Relaxed structures: R-3m NaScO2(10-14) on I4/mmm Rb2HgO2(001)

4 cells of NaScO2(10-14) on 5 of Rb2HgO2(001), with [04-4-1] along [2-10]; the film is strained by +2.4% and −0.2% in the plane and −0.4% along its normal. The learned potential PET-MAD placed the film on the substrate, for up to three pairs of terminations. DFT then relaxed up to 6 Å on each side of the interface, with the rest of the substrate held and the rest of the film rigid, and the same atoms of each slab alone.

The interface (15 Hg, 32 Na, 94 O, 30 Rb and 32 Sc atoms), relaxed in r2SCAN+rVV10:
203
Lattice="4.0872 8.1744 0 -8.1744 4.0872 0 0 0 51.2" pbc="T T F"
Rb -2.037 2.052 6.891
Rb -6.124 6.139 6.891
Rb -2.037 6.139 6.891
Rb 2.05 6.139 6.891
Rb -2.037 10.226 6.891
O -8.166 4.098 7.391
O -4.078 4.098 7.391
O 0.009 4.098 7.391
O -4.079 8.185 7.391
O 0.009 8.185 7.391
Hg 0.004 0.006 9.361
Hg -4.083 4.093 9.361
Hg 0.004 4.093 9.361
Hg -4.083 8.18 9.361
Hg 0.004 8.18 9.361
O 0 0 11.33
O -4.087 4.087 11.33
O 0 4.087 11.33
O -4.087 8.174 11.33
O 0 8.174 11.33
Rb -2.044 2.044 11.732
Rb -6.131 6.131 11.732
Rb -2.044 6.131 11.732
Rb 2.044 6.131 11.732
Rb -2.044 10.218 11.732
Rb 0 0 14.091
Rb -4.087 4.087 14.091
Rb 0 4.087 14.091
Rb -4.087 8.174 14.091
Rb 0 8.174 14.091
O -2.044 2.044 14.493
O -6.131 6.131 14.493
O -2.044 6.131 14.493
O 2.044 6.131 14.493
O -2.044 10.218 14.493
Hg -2.044 2.044 16.477
Hg -6.131 6.131 16.477
Hg -2.044 6.131 16.477
Hg 2.044 6.131 16.477
Hg -2.044 10.218 16.477
O -2.044 2.044 18.461
O -6.131 6.131 18.461
O -2.044 6.131 18.461
O 2.044 6.131 18.461
O -2.044 10.218 18.461
Rb 0 0 18.863
Rb -4.087 4.087 18.863
Rb 0 4.087 18.863
Rb -4.087 8.174 18.863
Rb 0 8.174 18.863
Rb -2.044 2.044 21.222
Rb -6.131 6.131 21.222
Rb -2.044 6.131 21.222
Rb 2.044 6.131 21.222
Rb -2.044 10.218 21.222
O -8.159 4.112 21.45
O 0.002 4.09 21.469
O -0.012 8.157 21.487
O -4.093 4.063 22.07
O -4.105 8.194 22.055
Hg 0.019 4.093 23.431
Hg -0.013 8.279 23.448
Hg -4.077 12.14 23.408
Hg -4.035 4.166 24.038
Hg -4.252 8.078 24.018
O -4.096 12.003 25.345
O 0.015 4.095 25.377
O -0.014 8.386 25.395
Rb -1.853 2.021 25.757
Rb -1.892 6.261 25.775
Rb -6.372 5.949 25.911
Rb 1.851 6.161 25.852
O -3.975 4.265 26.038
O -4.356 7.966 26.014
Rb -2.082 10.191 26.063
Sc -3.592 4.564 28.287
O -2.772 6.543 28.328
Sc -4.466 7.772 28.288
O -1.81 3.475 28.368
O -3.738 9.717 28.443
O -0.739 0.517 28.473
Na 0.437 2.665 28.533
Na -0.491 5.561 28.538
O -5.458 5.736 28.536
O -4.427 2.557 28.632
Na -6.704 3.674 28.559
O 1.788 4.777 28.599
Na -1.459 8.605 28.569
Sc -2.515 1.552 28.717
Sc 2.704 6.736 28.737
O 0.773 7.723 28.696
O -3.703 4.576 30.501
O -4.673 7.653 30.52
Sc -5.482 5.706 30.63
O -2.649 1.534 30.685
Sc -4.543 2.649 30.719
Na -1.472 3.681 30.746
Sc 1.677 4.613 30.709
O 2.507 6.641 30.699
Na -2.483 6.658 30.682
Na -0.382 0.612 30.814
O 0.81 2.7 30.85
Sc 0.579 7.687 30.788
Na -3.435 9.706 30.767
O -6.357 3.706 30.863
O -0.202 5.731 30.875
O -1.229 8.778 30.888
O -4.604 2.588 32.845
O 1.548 4.609 32.843
O -5.612 5.651 32.818
O 0.514 7.675 32.877
Na -2.368 1.626 33
Sc 0.728 2.643 32.973
Sc -6.44 3.683 32.974
Na -3.394 4.691 32.963
Sc -0.31 5.693 32.988
Na 2.759 6.716 33.004
Na -4.396 7.735 32.964
Sc -1.342 8.776 32.989
O -0.114 0.655 33.104
O -1.136 3.721 33.104
O -2.158 6.786 33.104
O -3.18 9.852 33.104
O 0.595 2.621 35.101
O -6.558 3.643 35.101
O -0.427 5.687 35.101
O -1.449 8.752 35.101
Sc -0.231 0.629 35.229
Na -4.318 2.672 35.228
Sc -1.252 3.695 35.229
Na 1.812 4.715 35.228
Na -5.34 5.737 35.228
Sc -2.274 6.76 35.229
Na 0.791 7.781 35.228
Sc -3.296 9.826 35.229
O -2.08 1.703 35.355
O -3.102 4.768 35.355
O 3.029 6.812 35.355
O -4.124 7.834 35.355
O -0.35 0.604 37.352
O -1.372 3.669 37.352
O -2.393 6.734 37.352
O -3.415 9.8 37.352
Sc -2.197 1.677 37.48
Na 0.868 2.698 37.479
Na -6.285 3.72 37.479
Sc -3.219 4.742 37.48
Na -0.154 5.763 37.479
Sc 2.912 6.786 37.48
Sc -4.24 7.808 37.48
Na -1.176 8.829 37.479
O -4.047 2.751 37.606
O 2.084 4.794 37.606
O -5.069 5.816 37.606
O 1.062 7.86 37.606
O -2.316 1.651 39.603
O -3.338 4.716 39.603
O 2.793 6.76 39.603
O -4.36 7.782 39.603
Na -0.077 0.68 39.73
Sc -4.163 2.725 39.731
Na -1.098 3.745 39.73
Sc 1.968 4.768 39.731
Sc -5.185 5.79 39.731
Na -2.12 6.811 39.73
Sc 0.946 7.834 39.731
Na -3.142 9.876 39.73
O 1.14 2.776 39.857
O -6.013 3.798 39.857
O 0.118 5.842 39.857
O -0.904 8.907 39.857
O -4.274 2.683 41.837
O 1.857 4.727 41.837
O -5.295 5.749 41.837
O 0.835 7.792 41.837
Na -2.056 1.722 41.953
Sc 1.061 2.758 41.99
Sc -6.091 3.78 41.99
Na -3.078 4.787 41.953
Sc 0.039 5.823 41.99
Na 3.053 6.831 41.953
Na -4.099 7.853 41.953
Sc -0.982 8.889 41.99
O 0.193 0.766 42.082
O -0.828 3.831 42.082
O -1.85 6.897 42.082
O -2.872 9.962 42.082
Sc 0.007 0.705 44.094
O 0.895 2.701 44.067
O -6.258 3.723 44.067
Sc -1.015 3.77 44.094
O -0.127 5.767 44.067
Sc -2.037 6.836 44.094
O -1.149 8.832 44.067
Sc -3.059 9.901 44.094
O -1.713 1.831 44.285
Na -3.986 2.775 44.319
Na 2.144 4.819 44.319
O -2.735 4.896 44.285
Na -5.008 5.84 44.319
O 3.396 6.94 44.285
Na 1.123 7.884 44.319
O -3.757 7.962 44.285

The strained slab of R-3m NaScO2(10-14) alone (32 Na, 64 O and 32 Sc atoms), relaxed in r2SCAN+rVV10:
128
Lattice="4.0872 8.1744 0 -8.1744 4.0872 0 0 0 30.24" pbc="T T F"
O -0.737 0.454 7.181
Na 0.515 2.573 7.151
O -1.759 3.519 7.181
Na -6.639 3.591 7.152
Na -0.509 5.638 7.152
O -2.78 6.584 7.181
Na -1.529 8.704 7.152
O -3.802 9.65 7.181
Sc -2.464 1.582 7.377
O -4.371 2.648 7.399
Sc -3.486 4.647 7.377
O 1.76 4.692 7.399
O -5.392 5.714 7.399
Sc 2.645 6.691 7.377
Sc -4.507 7.713 7.377
O 0.738 7.757 7.399
O -2.645 1.521 9.387
O -3.667 4.586 9.387
O 2.464 6.63 9.387
O -4.688 7.652 9.387
Na -0.398 0.566 9.522
Sc -4.536 2.593 9.478
Na -1.419 3.632 9.522
Sc 1.595 4.637 9.478
Sc -5.558 5.659 9.477
Na -2.441 6.697 9.522
Sc 0.573 7.703 9.478
Na -3.464 9.764 9.523
O 0.799 2.669 9.632
O -6.353 3.69 9.632
O -0.223 5.734 9.632
O -1.244 8.8 9.632
O -4.611 2.568 11.612
O 1.52 4.612 11.612
O -5.633 5.634 11.612
O 0.498 7.677 11.612
Na -2.376 1.609 11.744
Na -3.398 4.675 11.744
Na 2.733 6.718 11.744
Na -4.419 7.739 11.744
Sc 0.698 2.637 11.751
Sc -6.454 3.659 11.751
Sc -0.324 5.702 11.751
Sc -1.345 8.768 11.751
O -0.13 0.648 11.87
O -1.152 3.714 11.87
O -2.174 6.779 11.87
O -3.195 9.844 11.87
O 0.579 2.614 13.866
O -6.574 3.636 13.866
O -0.443 5.679 13.866
O -1.465 8.745 13.866
Sc -0.246 0.622 13.994
Na -4.334 2.665 13.993
Sc -1.268 3.688 13.994
Na 1.797 4.708 13.993
Na -5.356 5.73 13.993
Sc -2.29 6.753 13.994
Na 0.775 7.774 13.993
Sc -3.312 9.818 13.994
O -2.096 1.696 14.121
O -3.118 4.761 14.121
O 3.013 6.805 14.121
O -4.14 7.827 14.121
O -0.365 0.596 16.117
O -1.387 3.662 16.117
O -2.409 6.727 16.117
O -3.431 9.793 16.117
Sc -2.213 1.67 16.245
Na 0.852 2.691 16.244
Na -6.3 3.712 16.244
Sc -3.234 4.735 16.245
Na -0.17 5.756 16.244
Sc 2.896 6.779 16.245
Sc -4.256 7.801 16.245
Na -1.191 8.821 16.244
O -4.062 2.743 16.371
O 2.068 4.787 16.371
O -5.084 5.809 16.371
O 1.047 7.852 16.371
O -2.332 1.644 18.368
O -3.353 4.709 18.368
O 2.777 6.753 18.368
O -4.375 7.775 18.368
Na -0.092 0.673 18.495
Sc -4.179 2.717 18.496
Na -1.114 3.738 18.495
Sc 1.952 4.761 18.496
Sc -5.201 5.783 18.496
Na -2.136 6.804 18.495
Sc 0.93 7.826 18.496
Na -3.157 9.869 18.495
O 1.124 2.769 18.622
O -6.029 3.791 18.622
O 0.102 5.835 18.622
O -0.92 8.9 18.622
O -4.289 2.676 20.603
O 1.841 4.72 20.603
O -5.311 5.741 20.603
O 0.819 7.785 20.603
Na -2.071 1.714 20.718
Na -3.093 4.78 20.718
Na 3.038 6.824 20.718
Na -4.115 7.845 20.718
O 0.178 0.759 20.847
Sc 1.046 2.751 20.756
Sc -6.107 3.773 20.756
O -0.844 3.824 20.847
Sc 0.024 5.816 20.756
O -1.866 6.889 20.847
Sc -0.998 8.881 20.756
O -2.888 9.955 20.847
O 0.879 2.694 22.832
O -6.273 3.716 22.832
O -0.143 5.76 22.832
O -1.164 8.825 22.832
Sc -0.009 0.698 22.859
Sc -1.031 3.763 22.859
Sc -2.053 6.828 22.859
Sc -3.075 9.894 22.859
O -1.729 1.824 23.051
Na -4.002 2.768 23.084
Na 2.129 4.811 23.084
O -2.751 4.889 23.051
Na -5.024 5.833 23.084
O 3.38 6.933 23.051
Na 1.107 7.877 23.084
O -3.773 7.955 23.051
